Relaxed crystal structures

FeTi15S32 (C2), relaxed in r2SCAN:
{"group": "C2", "cell": {"a": 13.835, "b": 13.846, "c": 9.853, "beta": 90.02}, "sites": [["Fe", "2a", 0, 0, 0], ["Ti", "2a", 0, 0.5016, 0], ["Ti", "2b", 0, 0.2545, 0.5], ["Ti", "2b", 0, 0.7476, 0.5], ["Ti", "4c", 0.1225, 0.8805, 0.2548], ["Ti", "4c", 0.1238, 0.1273, 0.2588], ["Ti", "4c", 0.1256, 0.3784, 0.2452], ["Ti", "4c", 0.1259, 0.6289, 0.2496], ["Ti", "4c", 0.2467, 0.0007, 0.0012], ["Ti", "4c", 0.25, 0.2512, 0.5006], ["S", "4c", 0.0021, 0.2487, 0.254], ["S", "4c", 0.002, 0.7492, 0.2539], ["S", "4c", 0.0025, 0.4989, 0.2458], ["S", "4c", 0.0029, 0.9993, 0.2518], ["S", "4c", 0.1199, 0.1182, 0.0031], ["S", "4c", 0.1206, 0.8808, 0.0049], ["S", "4c", 0.1247, 0.1278, 0.4988], ["S", "4c", 0.1254, 0.6266, 0.4948], ["S", "4c", 0.1248, 0.8719, 0.5004], ["S", "4c", 0.1255, 0.3733, 0.4973], ["S", "4c", 0.1255, 0.3768, 0.0039], ["S", "4c", 0.1258, 0.6229, 0.0021], ["S", "4c", 0.2473, 0.2477, 0.253], ["S", "4c", 0.2481, 0.4989, 0.2465], ["S", "4c", 0.2476, 0.7499, 0.2527], ["S", "4c", 0.2481, 0.9988, 0.2468]]}

CoTi15S32 (R3m), relaxed in r2SCAN:
{"group": "R3m", "cell": {"a": 13.859, "c": 16.824}, "sites": [["Co", "3a", 0, 0, 0], ["Ti", "9b", 0.082, 0.918, 0.1598], ["Ti", "9b", 0.1667, 0.8333, 0.3291], ["Ti", "9b", 0.251, 0.749, 0.5017], ["Ti", "18c", 0.0009, 0.2519, 0.4971], ["S", "3a", 0, 0, 0.2436], ["S", "3a", 0, 0, 0.7516], ["S", "9b", 0.0784, 0.9216, 0.92], ["S", "9b", 0.0849, 0.9151, 0.4158], ["S", "9b", 0.1661, 0.8339, 0.5802], ["S", "9b", 0.1673, 0.8327, 0.0822], ["S", "9b", 0.2482, 0.7518, 0.2476], ["S", "9b", 0.2534, 0.7466, 0.7441], ["S", "18c", 0.0032, 0.2506, 0.2469], ["S", "18c", 0.0857, 0.4164, 0.4165]]}

FeTi15S32 (Cm), relaxed in r2SCANh:
{"group": "Cm", "cell": {"a": 13.874, "b": 13.827, "c": 9.837, "beta": 90.11}, "sites": [["Fe", "2a", 0, 0, 0], ["Ti", "2a", 0.2462, 0, 0.9953], ["Ti", "2a", 0.4936, 0, 0.0025], ["Ti", "2a", 0.7497, 0, 0.9983], ["Ti", "4b", 0.1234, 0.1217, 0.7424], ["Ti", "4b", 0.1244, 0.3774, 0.7513], ["Ti", "4b", 0.2444, 0.251, 0.5019], ["Ti", "4b", 0.3732, 0.1281, 0.2472], ["Ti", "4b", 0.3761, 0.3753, 0.2542], ["Ti", "4b", 0.4986, 0.2475, 0.4961], ["S", "2a", 0.0054, 0, 0.7365], ["S", "2a", 0.2475, 0, 0.7479], ["S", "2a", 0.2525, 0, 0.2407], ["S", "2a", 0.4986, 0, 0.2384], ["S", "2a", 0.5047, 0, 0.7446], ["S", "2a", 0.7467, 0, 0.7489], ["S", "2a", 0.7518, 0, 0.2426], ["S", "2a", 0.9972, 0, 0.244], ["S", "4b", 0.0028, 0.2496, 0.7406], ["S", "4b", 0.1246, 0.1215, 0.9889], ["S", "4b", 0.1271, 0.1292, 0.494], ["S", "4b", 0.127, 0.3722, 0.4966], ["S", "4b", 0.1274, 0.3758, 0.9906], ["S", "4b", 0.2488, 0.2493, 0.7395], ["S", "4b", 0.2549, 0.2511, 0.2433], ["S", "4b", 0.3761, 0.122, 0.9963], ["S", "4b", 0.3772, 0.126, 0.489], ["S", "4b", 0.3775, 0.3728, 0.4934], ["S", "4b", 0.3803, 0.3839, 0.9978], ["S", "4b", 0.4969, 0.2507, 0.2486]]}

TiS2 (R3m), no spin, relaxed in r2SCAN:
{"group": "R3m", "cell": {"a": 6.941, "c": 17.013}, "sites": [["Ti", "3a", 0, 0, 0], ["Ti", "9b", 0.165, 0.835, 0.83], ["S", "3a", 0, 0, 0.2426], ["S", "3a", 0, 0, 0.7482], ["S", "9b", 0.1625, 0.8375, 0.0783], ["S", "9b", 0.1693, 0.8307, 0.5763]]}

MnTi15S32 (Cm), relaxed in r2SCAN:
{"group": "Cm", "cell": {"a": 13.862, "b": 13.87, "c": 9.799, "beta": 90.07}, "sites": [["Mn", "2a", 0, 0, 0], ["Ti", "2a", 0.2456, 0, 0.0052], ["Ti", "2a", 0.4996, 0, 0.0033], ["Ti", "2a", 0.7463, 0, 0.0053], ["Ti", "4b", 0.1238, 0.1263, 0.2539], ["Ti", "4b", 0.1242, 0.3731, 0.254], ["Ti", "4b", 0.2495, 0.25, 0.5026], ["Ti", "4b", 0.3742, 0.1232, 0.7542], ["Ti", "4b", 0.3741, 0.3766, 0.7543], ["Ti", "4b", 0.4961, 0.2501, 0.5052], ["S", "2a", 0.0018, 0, 0.2402], ["S", "2a", 0.2481, 0, 0.2469], ["S", "2a", 0.2531, 0, 0.7509], ["S", "2a", 0.4964, 0, 0.7529], ["S", "2a", 0.5017, 0, 0.2475], ["S", "2a", 0.7479, 0, 0.2472], ["S", "2a", 0.7531, 0, 0.751], ["S", "2a", 0.9974, 0, 0.7583], ["S", "4b", 0.003, 0.2501, 0.2513], ["S", "4b", 0.1217, 0.1191, 0.0017], ["S", "4b", 0.1253, 0.1265, 0.4972], ["S", "4b", 0.1255, 0.3781, 0.0018], ["S", "4b", 0.1256, 0.3731, 0.4973], ["S", "4b", 0.2465, 0.2499, 0.2521], ["S", "4b", 0.2519, 0.2503, 0.7484], ["S", "4b", 0.3749, 0.1233, 0.9975], ["S", "4b", 0.3751, 0.1284, 0.5019], ["S", "4b", 0.3755, 0.3721, 0.5023], ["S", "4b", 0.3789, 0.3803, 0.998], ["S", "4b", 0.4981, 0.2498, 0.7469]]}

Ti15RuS32 (R-3m), relaxed in r2SCAN:
{"group": "R-3m", "cell": {"a": 13.887, "c": 16.826}, "sites": [["Ti", "9d", 0.5, 0, 0.5], ["Ti", "18f", 0.2511, 0, 0], ["Ti", "18h", 0.0826, 0.9174, 0.6619], ["Ru", "3b", 0, 0, 0.5], ["S", "6c", 0, 0, 0.2558], ["S", "18h", 0.0823, 0.9177, 0.4185], ["S", "18h", 0.0851, 0.9149, 0.9176], ["S", "18h", 0.1661, 0.8339, 0.0826], ["S", "36i", 0.0038, 0.251, 0.7484]]}

Ti15WS32 (R-3m), relaxed in r2SCAN:
{"group": "R-3m", "cell": {"a": 13.894, "c": 16.912}, "sites": [["Ti", "9d", 0.5, 0, 0.5], ["Ti", "18f", 0.2495, 0, 0], ["Ti", "18h", 0.0842, 0.9158, 0.6663], ["W", "3b", 0, 0, 0.5], ["S", "6c", 0, 0, 0.2547], ["S", "18h", 0.0818, 0.9182, 0.4177], ["S", "18h", 0.085, 0.915, 0.9174], ["S", "18h", 0.1664, 0.8336, 0.0815], ["S", "36i", 0.0037, 0.2516, 0.7487]]}

CuTi15S32 (Cm), relaxed in r2SCAN:
{"group": "Cm", "cell": {"a": 13.888, "b": 13.834, "c": 9.857, "beta": 90.36}, "sites": [["Cu", "2a", 0, 0, 0], ["Ti", "2a", 0.2365, 0, 0.0008], ["Ti", "2a", 0.4847, 0, 0.0081], ["Ti", "2a", 0.7366, 0, 0.0095], ["Ti", "4b", 0.1152, 0.1212, 0.7492], ["Ti", "4b", 0.1168, 0.3765, 0.7578], ["Ti", "4b", 0.2372, 0.2502, 0.5099], ["Ti", "4b", 0.3632, 0.3748, 0.2639], ["Ti", "4b", 0.3654, 0.127, 0.2536], ["Ti", "4b", 0.4905, 0.2472, 0.503], ["S", "2a", 0.2404, 0, 0.7548], ["S", "2a", 0.2441, 0, 0.2475], ["S", "2a", 0.4897, 0, 0.247], ["S", "2a", 0.4961, 0, 0.7544], ["S", "2a", 0.739, 0, 0.7602], ["S", "2a", 0.7395, 0, 0.2549], ["S", "2a", 0.985, 0, 0.2502], ["S", "2a", 0.998, 0, 0.7392], ["S", "4b", 0.1183, 0.1224, 0.9955], ["S", "4b", 0.1186, 0.1292, 0.5003], ["S", "4b", 0.1185, 0.3729, 0.5061], ["S", "4b", 0.119, 0.3745, 0.9996], ["S", "4b", 0.2413, 0.2499, 0.7479], ["S", "4b", 0.2446, 0.2504, 0.2512], ["S", "4b", 0.3681, 0.1263, 0.4974], ["S", "4b", 0.3687, 0.1232, 0.0045], ["S", "4b", 0.3693, 0.3732, 0.5032], ["S", "4b", 0.3757, 0.3915, 0.0124], ["S", "4b", 0.4875, 0.2512, 0.2572], ["S", "4b", 0.4951, 0.2507, 0.7487]]}
